Relaxed structures: P21/c La2Si2O7(011) on Pnma NdRhO3(100)

1 cell of La2Si2O7(011) on 2 of NdRhO3(100), with [100] along [001]; the film is strained by −1.2% and −1.8% in the plane and +1.4% along its normal. The learned potential PET-MAD placed the film on the substrate, for up to three pairs of terminations. DFT then relaxed up to 6 Å on each side of the interface, with the rest of the substrate held and the rest of the film rigid, and the same atoms of each slab alone.

The interface (24 La, 32 Nd, 180 O, 32 Rh and 24 Si atoms), relaxed in r2SCAN+rVV10:
292
Lattice="5.3421 0 0 0 15.5375 0 0 0 60.48" pbc="T T F"
O 4.452 0.139 7.363
O 4.451 3.74 7.365
O 4.452 7.907 7.363
O 4.451 11.509 7.365
Nd 0.065 5.823 7.944
Nd 0.065 13.592 7.944
O 2.324 1.937 8.186
O 2.324 9.705 8.186
Rh 2.846 0.076 8.48
Rh 2.843 3.796 8.48
O 3.183 5.822 8.518
Rh 2.846 7.845 8.48
Rh 2.843 11.565 8.48
O 3.183 13.59 8.518
Nd 5.3 1.939 8.622
Nd 5.3 9.708 8.622
O 1.024 4.241 9.555
O 1.027 7.4 9.556
O 1.024 12.009 9.555
O 1.027 15.169 9.556
O 3.646 0.324 10.293
O 3.644 3.563 10.296
O 3.646 8.093 10.293
O 3.644 11.332 10.296
Nd 2.526 5.825 10.904
Nd 2.526 13.594 10.904
O 0.54 1.94 11.023
O 0.54 9.709 11.023
Rh 0.02 0.004 11.321
Rh 0.021 3.874 11.322
Rh 0.02 7.773 11.321
Rh 0.021 11.643 11.322
O 4.812 5.824 11.513
O 4.812 13.593 11.513
Nd 2.769 1.942 11.797
Nd 2.769 9.711 11.797
O 1.685 4.293 12.526
O 1.685 7.36 12.526
O 1.685 12.062 12.526
O 1.685 15.129 12.526
O 4.356 0.408 13.154
O 4.356 3.476 13.154
O 4.356 8.177 13.154
O 4.356 11.245 13.154
Nd 0.135 5.827 13.85
Nd 0.135 13.595 13.85
O 2.085 1.942 14.102
O 2.085 9.711 14.102
Rh 2.671 0 14.296
Rh 2.671 3.884 14.296
Rh 2.671 7.769 14.296
Rh 2.671 11.653 14.296
O 3.257 5.827 14.49
O 3.257 13.595 14.49
Nd 5.208 1.942 14.742
Nd 5.208 9.711 14.742
O 0.986 4.293 15.438
O 0.986 7.36 15.438
O 0.986 12.062 15.438
O 0.986 15.129 15.438
O 3.657 0.408 16.066
O 3.657 3.476 16.066
O 3.657 8.177 16.066
O 3.657 11.245 16.066
Nd 2.537 5.827 16.761
Nd 2.537 13.595 16.761
O 0.586 1.942 17.013
O 0.586 9.711 17.013
Rh 0 0 17.207
Rh 0 3.884 17.207
Rh 0 7.769 17.207
Rh 0 11.653 17.207
O 4.756 5.827 17.401
O 4.756 13.595 17.401
Nd 2.806 1.942 17.653
Nd 2.806 9.711 17.653
O 1.685 4.293 18.349
O 1.685 7.36 18.349
O 1.685 12.062 18.349
O 1.685 15.129 18.349
O 4.356 0.408 18.977
O 4.356 3.476 18.977
O 4.356 8.177 18.977
O 4.356 11.245 18.977
Nd 0.135 5.827 19.673
Nd 0.135 13.595 19.673
O 2.085 1.942 19.925
O 2.085 9.711 19.925
Rh 2.671 0 20.119
Rh 2.671 3.884 20.119
Rh 2.671 7.769 20.119
Rh 2.671 11.653 20.119
O 3.257 5.827 20.313
O 3.257 13.595 20.313
Nd 5.208 1.942 20.565
Nd 5.208 9.711 20.565
O 0.986 4.293 21.26
O 0.986 7.36 21.26
O 0.986 12.062 21.26
O 0.986 15.129 21.26
O 3.657 0.408 21.888
O 3.657 3.476 21.888
O 3.657 8.177 21.888
O 3.657 11.245 21.888
Nd 2.537 5.827 22.584
Nd 2.537 13.595 22.584
O 0.586 1.942 22.836
O 0.586 9.711 22.836
Rh 0 0 23.03
Rh 0 3.884 23.03
Rh 0 7.769 23.03
Rh 0 11.653 23.03
O 4.756 5.827 23.224
O 4.756 13.595 23.224
Nd 2.806 1.942 23.476
Nd 2.806 9.711 23.476
O 1.685 4.293 24.172
O 1.685 7.36 24.172
O 1.685 12.062 24.172
O 1.685 15.129 24.172
O 4.363 0.409 24.784
O 4.341 3.509 24.795
O 4.344 8.178 24.789
O 4.345 11.229 24.785
Nd 0.108 5.841 25.477
Nd 0.105 13.58 25.467
O 2.116 1.944 25.743
O 2.097 9.706 25.769
Rh 2.706 0.005 25.96
Rh 2.677 3.891 25.977
Rh 2.682 7.764 25.963
Rh 2.685 11.645 25.957
O 3.246 5.826 26.237
O 3.25 13.593 26.242
Nd 5.21 1.98 26.364
Nd 5.185 9.694 26.416
O 0.947 11.925 26.922
O 1.041 15.131 26.94
O 0.976 4.306 27.035
O 0.938 7.482 26.954
O 3.723 0.455 27.659
O 3.702 3.486 27.716
O 3.729 8.15 27.672
O 3.693 11.238 27.677
O 0.644 1.943 28.604
Nd 2.68 5.817 28.586
Nd 2.664 13.537 28.582
Rh 0.121 15.495 28.642
Rh 0.164 11.736 28.732
Rh 0.156 3.924 28.79
Rh 0.198 7.652 28.781
O 4.952 13.617 28.948
O 0.398 9.705 29.005
O 4.957 5.798 29.088
Nd 2.932 9.639 29.343
Nd 2.817 2.016 29.416
O 1.828 15.324 29.74
O 1.868 7.618 29.761
O 1.787 11.764 29.837
O 1.773 4.138 29.93
O 4.452 2.32 31.292
La 0.442 0.117 31.641
O 3.371 9.764 31.69
La 0.634 10.132 31.652
O 1.946 1.928 31.754
O 4.073 14.238 32.086
O 0.741 8.13 32.398
Si 3.352 2.195 32.526
La 0.84 4.224 32.556
O 1.99 11.503 33.001
O 4.702 11.473 33.032
Si 3.335 10.646 33.105
O 3.167 3.547 33.333
O 1.707 14.745 33.276
O 3.818 0.891 33.401
O 4.832 5.988 33.371
Si 3.318 14.82 33.388
O 1.989 6.025 33.607
Si 0.714 7.04 33.566
La 0.662 12.834 34.457
O 3.347 9.916 34.594
O 0.354 3.686 34.744
O 3.838 14.131 34.74
O 0.628 7.864 34.973
La 3.475 5.018 35.272
O 0.913 1.391 35.879
Si 3.343 10.771 36.005
O 2.141 11.857 36.033
Si 0.703 2.994 36.16
O 4.705 11.641 36.248
O 1.085 14.275 36.291
Si 0.719 7.344 36.488
O 2.045 3.618 36.835
O 4.851 6.295 36.848
Si 0.886 0.186 36.949
O 2.093 6.566 36.888
La 3.452 13.813 37.028
O 4.829 3.31 37.199
O 3.066 9.953 37.368
O 0.464 8.569 37.487
O 4.879 0.137 37.824
O 2.106 0.269 38.028
La 0.823 10.849 38.181
La 3.519 7.959 38.372
La 0.787 5.025 38.626
La 3.483 2.134 38.819
O 2.198 12.709 38.972
O 4.77 12.842 39.172
O 3.837 4.413 39.508
O 1.245 3.033 39.633
O 4.819 9.674 39.8
La 0.852 14.703 39.975
O 2.213 6.417 40.111
O 2.238 9.405 40.089
Si 3.414 12.783 40.077
O 4.803 6.659 40.173
Si 3.577 5.63 40.525
O 4.905 1.289 40.659
Si 3.585 9.97 40.805
Si 0.908 2.159 40.939
O 3.148 14.142 40.884
O 2.164 1.149 41.034
O 3.416 11.552 41.122
La 0.824 8.084 41.628
O 3.584 5.173 42.08
O 3.934 9.178 42.158
O 0.408 14.575 42.225
O 0.745 3.036 42.299
La 3.51 0.127 42.75
O 2.175 7.068 43.347
O 0.918 12.198 43.26
Si 3.428 6.052 43.44
O 1.192 9.607 43.49
Si 0.751 13.779 43.578
O 4.775 6.92 43.716
Si 0.756 2.58 43.853
O 4.874 1.547 44.205
O 2.121 1.795 44.269
Si 0.921 10.962 44.301
O 2.1 14.34 44.293
La 3.481 9.042 44.409
O 4.857 14.076 44.58
O 3.094 5.181 44.749
O 0.493 3.798 44.867
O 4.907 10.903 45.204
O 2.135 11.035 45.408
La 0.851 6.077 45.562
La 3.548 3.187 45.753
La 0.816 0.254 46.007
La 3.511 12.9 46.2
O 2.227 7.938 46.353
O 4.798 8.07 46.553
O 3.866 15.179 46.889
O 1.273 13.799 47.013
O 4.848 4.902 47.181
La 0.88 9.931 47.356
O 2.242 1.645 47.491
O 2.267 4.633 47.469
Si 3.443 8.012 47.458
O 4.831 1.888 47.553
Si 3.607 0.856 47.904
O 4.969 12.071 48.086
Si 3.606 5.215 48.172
O 3.25 9.428 48.17
O 2.207 11.89 48.329
Si 0.98 12.947 48.35
O 3.426 6.797 48.498
La 0.833 3.205 49.084
O 3.68 0.353 49.429
O 3.946 4.484 49.562
O 0.55 9.811 49.722
O 0.932 13.789 49.743
La 3.636 10.95 50.009
O 0.88 7.324 50.544
O 2.287 2.238 50.69
Si 3.558 1.241 50.798
O 1.215 4.72 50.938
O 4.789 2.275 50.994
Si 1.005 8.905 50.963
Si 0.961 13.179 51.284
O 2.571 9.172 51.362
O 4.982 12.249 51.421
O 2.379 12.436 51.485
Si 0.902 6.122 51.649
La 3.441 4.121 51.688
O 3.437 0.212 52.027
O 0.084 9.11 52.287
O 4.802 6.093 52.404
O 0.748 14.209 52.511
O 2.097 6.349 52.73
La 3.78 13.821 52.786
La 3.634 7.999 52.978

The strained slab of P21/c La2Si2O7(011) alone (24 La, 84 O and 24 Si atoms), relaxed in r2SCAN+rVV10:
132
Lattice="5.3421 0 0 0 15.5375 0 0 0 34.56" pbc="T T F"
La 0.175 0.354 6.585
O 1.85 1.93 6.628
O 4.461 2.482 6.636
La 0.683 9.979 6.651
O 3.051 9.603 6.845
O 4.04 14.215 7.029
O 0.517 7.972 7.293
Si 3.148 2.193 7.556
La 0.621 4.145 7.683
O 1.937 11.6 7.939
O 4.67 11.283 8
O 1.528 14.715 7.993
Si 3.21 10.606 8.104
O 3.621 0.808 8.332
Si 3.128 14.742 8.263
O 4.587 5.935 8.405
O 2.777 3.401 8.532
Si 0.465 6.993 8.568
O 1.757 6.013 8.675
La 0.471 12.854 9.364
O 3.121 9.966 9.632
O 3.523 14.027 9.645
O 0.061 3.709 9.788
O 0.361 7.889 9.933
La 3.224 5.024 10.313
O 0.651 1.418 10.866
Si 3.09 10.833 11.013
O 1.869 11.901 11.038
Si 0.448 3.009 11.183
O 0.814 14.323 11.228
O 4.446 11.715 11.256
Si 0.457 7.385 11.465
O 4.593 6.336 11.842
Si 0.62 0.21 11.932
O 1.785 3.628 11.863
O 1.826 6.601 11.875
La 3.185 13.848 12.015
O 4.562 3.345 12.185
O 2.799 9.987 12.355
O 0.197 8.604 12.473
O 4.612 0.171 12.81
O 1.839 0.304 13.014
La 0.556 10.883 13.167
La 3.252 7.993 13.358
La 0.52 5.06 13.613
La 3.216 2.168 13.805
O 1.931 12.744 13.959
O 4.503 12.876 14.159
O 3.57 4.448 14.495
O 0.978 3.067 14.619
O 4.552 9.708 14.787
La 0.585 14.737 14.962
O 1.946 6.451 15.097
O 1.971 9.439 15.075
Si 3.147 12.818 15.064
O 4.536 6.694 15.159
Si 3.31 5.664 15.511
O 4.638 1.323 15.645
Si 3.318 10.004 15.791
Si 0.641 2.194 15.926
O 2.881 14.176 15.87
O 1.897 1.184 16.021
O 3.149 11.586 16.108
La 0.557 8.118 16.614
O 3.317 5.208 17.066
O 3.667 9.213 17.145
O 0.141 14.609 17.212
O 0.478 3.07 17.285
La 3.243 0.161 17.737
O 0.651 12.232 18.247
O 1.908 7.102 18.333
Si 3.161 6.087 18.426
O 0.925 9.642 18.477
Si 0.484 13.814 18.564
O 4.508 6.955 18.702
Si 0.489 2.614 18.84
O 4.607 1.582 19.192
O 1.854 1.829 19.255
Si 0.654 10.996 19.287
O 1.833 14.375 19.28
La 3.214 9.076 19.396
O 4.59 14.111 19.566
O 2.827 5.216 19.735
O 0.226 3.832 19.854
O 4.64 10.937 20.191
O 1.868 11.07 20.395
La 0.584 6.111 20.548
La 3.281 3.221 20.739
La 0.549 0.288 20.993
La 3.244 12.934 21.186
O 1.96 7.972 21.339
O 4.531 8.105 21.54
O 3.599 15.214 21.875
O 1.006 13.833 22
O 4.581 4.936 22.168
La 0.613 9.966 22.343
Si 3.176 8.046 22.445
O 1.975 1.68 22.478
O 4.564 1.922 22.54
O 2 4.668 22.456
Si 3.34 0.89 22.89
O 4.702 12.106 23.073
Si 3.339 5.249 23.159
O 2.983 9.462 23.157
O 1.94 11.924 23.316
Si 0.713 12.982 23.336
O 3.159 6.832 23.485
La 0.566 3.239 24.07
O 3.413 0.388 24.416
O 3.679 4.518 24.549
O 0.283 9.845 24.708
O 0.665 13.823 24.729
La 3.369 10.985 24.996
O 0.613 7.359 25.53
O 2.02 2.272 25.677
Si 3.292 1.275 25.784
O 0.948 4.755 25.925
Si 0.738 8.939 25.95
O 4.522 2.31 25.981
O 2.304 9.207 26.349
Si 0.694 13.213 26.271
O 4.715 12.283 26.408
O 2.112 12.47 26.472
Si 0.635 6.157 26.635
La 3.174 4.155 26.675
O 3.17 0.246 27.013
O 5.159 9.145 27.274
O 4.535 6.128 27.39
O 0.481 14.244 27.497
O 1.83 6.384 27.717
La 3.513 13.855 27.772
La 3.367 8.033 27.964

The interface (24 La, 32 Nd, 180 O, 32 Rh and 24 Si atoms), relaxed in r2SCAN+rVV10:
292
Lattice="5.3421 0 0 0 15.5375 0 0 0 60.48" pbc="T T F"
O 0.737 3.733 7.53
O 0.737 11.502 7.53
O 4.397 0.103 7.559
O 4.397 7.872 7.559
Nd 5.318 5.808 8.218
Nd 5.318 13.577 8.218
O 2.444 1.857 8.311
O 2.444 9.626 8.311
O 3.002 5.692 8.679
Rh 2.789 7.741 8.705
O 3.002 13.461 8.679
Rh 2.789 15.51 8.705
Nd 5.215 1.9 8.786
Rh 2.333 3.689 8.779
Nd 5.215 9.669 8.786
Rh 2.333 11.458 8.779
O 0.981 7.432 9.752
O 0.981 15.201 9.752
O 0.996 4.467 9.991
O 0.996 12.236 9.991
O 3.762 3.406 10.335
O 3.762 11.175 10.335
O 3.641 0.295 10.503
O 3.641 8.064 10.503
O 0.562 1.937 11.217
Nd 2.575 5.853 11.165
O 0.562 9.706 11.217
Nd 2.575 13.621 11.165
Rh 0.026 0.008 11.548
Rh 0.026 7.777 11.548
Rh 0.01 3.849 11.594
Rh 0.01 11.618 11.594
O 4.814 5.814 11.764
O 4.814 13.582 11.764
Nd 2.803 1.961 11.989
Nd 2.803 9.73 11.989
O 1.685 4.293 12.756
O 1.685 7.36 12.756
O 1.685 12.062 12.756
O 1.685 15.129 12.756
O 4.356 0.408 13.384
O 4.356 3.476 13.384
O 4.356 8.177 13.384
O 4.356 11.245 13.384
Nd 0.135 5.827 14.08
Nd 0.135 13.595 14.08
O 2.085 1.942 14.331
O 2.085 9.711 14.331
Rh 2.671 0 14.526
Rh 2.671 3.884 14.526
Rh 2.671 7.769 14.526
Rh 2.671 11.653 14.526
O 3.257 5.827 14.72
O 3.257 13.595 14.72
Nd 5.208 1.942 14.972
Nd 5.208 9.711 14.972
O 0.986 4.293 15.667
O 0.986 7.36 15.667
O 0.986 12.062 15.667
O 0.986 15.129 15.667
O 3.657 0.408 16.295
O 3.657 3.476 16.295
O 3.657 8.177 16.295
O 3.657 11.245 16.295
Nd 2.537 5.827 16.991
Nd 2.537 13.595 16.991
O 0.586 1.942 17.243
O 0.586 9.711 17.243
Rh 0 0 17.437
Rh 0 3.884 17.437
Rh 0 7.769 17.437
Rh 0 11.653 17.437
O 4.756 5.827 17.631
O 4.756 13.595 17.631
Nd 2.806 1.942 17.883
Nd 2.806 9.711 17.883
O 1.685 4.293 18.579
O 1.685 7.36 18.579
O 1.685 12.062 18.579
O 1.685 15.129 18.579
O 4.356 0.408 19.207
O 4.356 3.476 19.207
O 4.356 8.177 19.207
O 4.356 11.245 19.207
Nd 0.135 5.827 19.902
Nd 0.135 13.595 19.902
O 2.085 1.942 20.154
O 2.085 9.711 20.154
Rh 2.671 0 20.348
Rh 2.671 3.884 20.348
Rh 2.671 7.769 20.348
Rh 2.671 11.653 20.348
O 3.257 5.827 20.543
O 3.257 13.595 20.543
Nd 5.208 1.942 20.794
Nd 5.208 9.711 20.794
O 0.986 4.293 21.49
O 0.986 7.36 21.49
O 0.986 12.062 21.49
O 0.986 15.129 21.49
O 3.657 0.408 22.118
O 3.657 3.476 22.118
O 3.657 8.177 22.118
O 3.657 11.245 22.118
Nd 2.537 5.827 22.814
Nd 2.537 13.595 22.814
O 0.586 1.942 23.066
O 0.586 9.711 23.066
Rh 0 0 23.26
Rh 0 3.884 23.26
Rh 0 7.769 23.26
Rh 0 11.653 23.26
O 4.756 5.827 23.454
O 4.756 13.595 23.454
Nd 2.806 1.942 23.706
Nd 2.806 9.711 23.706
O 1.685 4.293 24.402
O 1.685 7.36 24.402
O 1.685 12.062 24.402
O 1.685 15.129 24.402
O 4.325 0.372 25.02
O 4.369 3.502 25.029
O 4.345 8.175 25.046
O 4.358 11.257 25.041
Nd 0.124 5.855 25.739
Nd 0.079 13.551 25.718
O 2.086 1.962 25.922
O 2.093 9.729 25.968
Rh 2.638 0.01 26.2
Rh 2.671 3.905 26.171
Rh 2.668 7.782 26.223
Rh 2.671 11.683 26.194
Nd 5.225 1.913 26.523
O 3.256 5.835 26.536
O 3.221 13.618 26.52
Nd 5.212 9.725 26.666
O 0.97 15.124 27.19
O 0.904 7.506 27.268
O 0.986 12.089 27.33
O 1.098 4.411 27.355
O 3.612 3.195 27.745
O 3.529 0.48 27.942
O 3.617 11.166 27.923
O 3.672 8.184 27.977
Rh 5.261 0.062 28.811
Rh 5.043 4.004 28.803
Nd 2.4 13.466 28.849
O 0.437 2.052 28.895
Nd 2.53 5.798 28.874
O 0.589 9.822 29.015
Rh 0.136 7.789 29.09
Rh 5.168 11.737 29.08
O 5.087 5.863 29.333
O 4.673 13.702 29.258
Nd 2.802 9.511 29.675
Nd 2.617 1.877 29.807
O 1.581 15.302 29.923
O 3.516 4.013 30.098
O 1.777 7.533 30.074
O 3.923 11.305 30.498
O 1.468 12.739 31.12
La 5.223 14.811 31.565
La 4.642 5.361 31.795
O 4.758 7.618 31.841
O 3.414 0.798 31.876
O 2.181 5.657 31.908
O 3.892 13.197 32.437
O 0.886 1.251 32.467
Si 2.311 13.015 32.54
La 5.109 11.103 32.59
O 3.26 3.533 32.941
Si 2.251 0.586 33.012
O 1.78 14.509 33.025
O 0.587 3.995 33.091
Si 2.071 4.603 33.115
Si 4.804 8.313 33.328
O 3.574 9.365 33.265
O 0.819 9.177 33.502
O 1.833 11.908 33.568
La 4.802 2.318 34.237
O 2.698 0.972 34.493
O 2.277 5.268 34.612
O 4.729 7.322 34.671
O 4.542 11.285 34.775
La 2.268 10.174 35.227
O 5 13.707 35.725
O 0.965 3.216 35.87
Si 2.167 4.301 35.911
O 5.224 0.791 36.059
Si 4.852 12.12 36.093
O 3.511 3.407 36.168
Si 4.827 7.741 36.274
O 0.85 8.535 36.736
O 3.618 8.774 36.678
O 0.845 11.572 36.837
Si 4.99 14.919 36.789
La 2.21 1.288 36.876
O 3.587 11.791 37.047
O 1.823 5.149 37.216
O 4.564 6.532 37.335
O 3.637 14.964 37.672
O 0.864 14.832 37.876
La 4.923 4.253 38.029
La 2.277 7.143 38.22
La 4.887 10.076 38.474
La 2.24 12.968 38.667
O 0.956 2.392 38.82
O 3.528 2.26 39.02
O 2.595 10.688 39.356
O 0.003 12.069 39.481
O 3.577 5.428 39.648
La 4.952 0.399 39.823
Si 2.172 2.318 39.925
O 0.996 5.696 39.936
O 3.561 8.442 40.02
O 0.971 8.685 39.958
Si 2.335 9.472 40.373
O 3.663 13.812 40.507
O 1.906 0.959 40.732
Si 2.343 5.132 40.653
Si 5.008 12.942 40.787
O 0.922 13.952 40.882
O 2.174 3.55 40.97
La 4.924 7.018 41.475
O 2.342 9.928 41.928
O 2.692 5.923 42.006
O 4.508 0.527 42.073
O 4.845 12.065 42.147
La 2.268 14.975 42.598
O 5.018 2.904 43.108
O 0.933 8.034 43.195
O 5.292 5.494 43.338
Si 2.186 9.049 43.287
Si 4.851 1.322 43.426
O 3.533 8.181 43.564
Si 4.856 12.522 43.701
O 0.858 0.761 44.141
Si 5.021 4.139 44.149
O 0.879 13.307 44.117
O 3.632 13.554 44.053
La 2.238 6.06 44.257
O 3.615 1.025 44.428
O 1.852 9.92 44.597
O 4.593 11.304 44.715
O 3.665 4.199 45.052
O 0.893 4.066 45.256
La 4.951 9.024 45.41
La 2.305 11.914 45.601
La 4.916 14.848 45.855
La 2.269 2.202 46.048
O 0.984 7.164 46.201
O 3.556 7.031 46.401
O 2.623 15.46 46.737
O 0.031 1.303 46.861
O 3.606 10.2 47.029
La 4.98 5.17 47.204
Si 2.2 7.09 47.306
O 1.024 10.468 47.317
O 1 13.456 47.339
O 3.589 13.214 47.401
Si 2.364 14.246 47.752
O 3.727 3.03 47.934
O 2.007 5.674 48.018
Si 2.364 9.887 48.02
Si 5.08 2.154 48.198
O 0.965 3.211 48.177
O 2.184 8.304 48.346
La 4.933 11.896 48.932
O 2.438 14.748 49.277
O 2.704 10.618 49.41
O 5.032 1.313 49.59
O 4.649 5.291 49.569
La 2.393 4.151 49.857
O 4.98 7.777 50.391
O 1.045 12.864 50.538
Si 2.316 13.861 50.646
Si 5.105 6.197 50.811
O 5.315 10.381 50.786
O 3.547 12.826 50.842
Si 5.061 1.923 51.132
O 1.329 5.929 51.21
O 1.137 2.665 51.333
O 3.74 2.852 51.269
Si 5.002 8.979 51.497
La 2.199 10.981 51.536
O 2.195 14.89 51.875
O 4.184 5.991 52.135
O 3.56 9.008 52.252
O 4.848 0.892 52.359
La 2.538 1.281 52.634
O 0.855 8.752 52.578
La 2.392 7.103 52.826
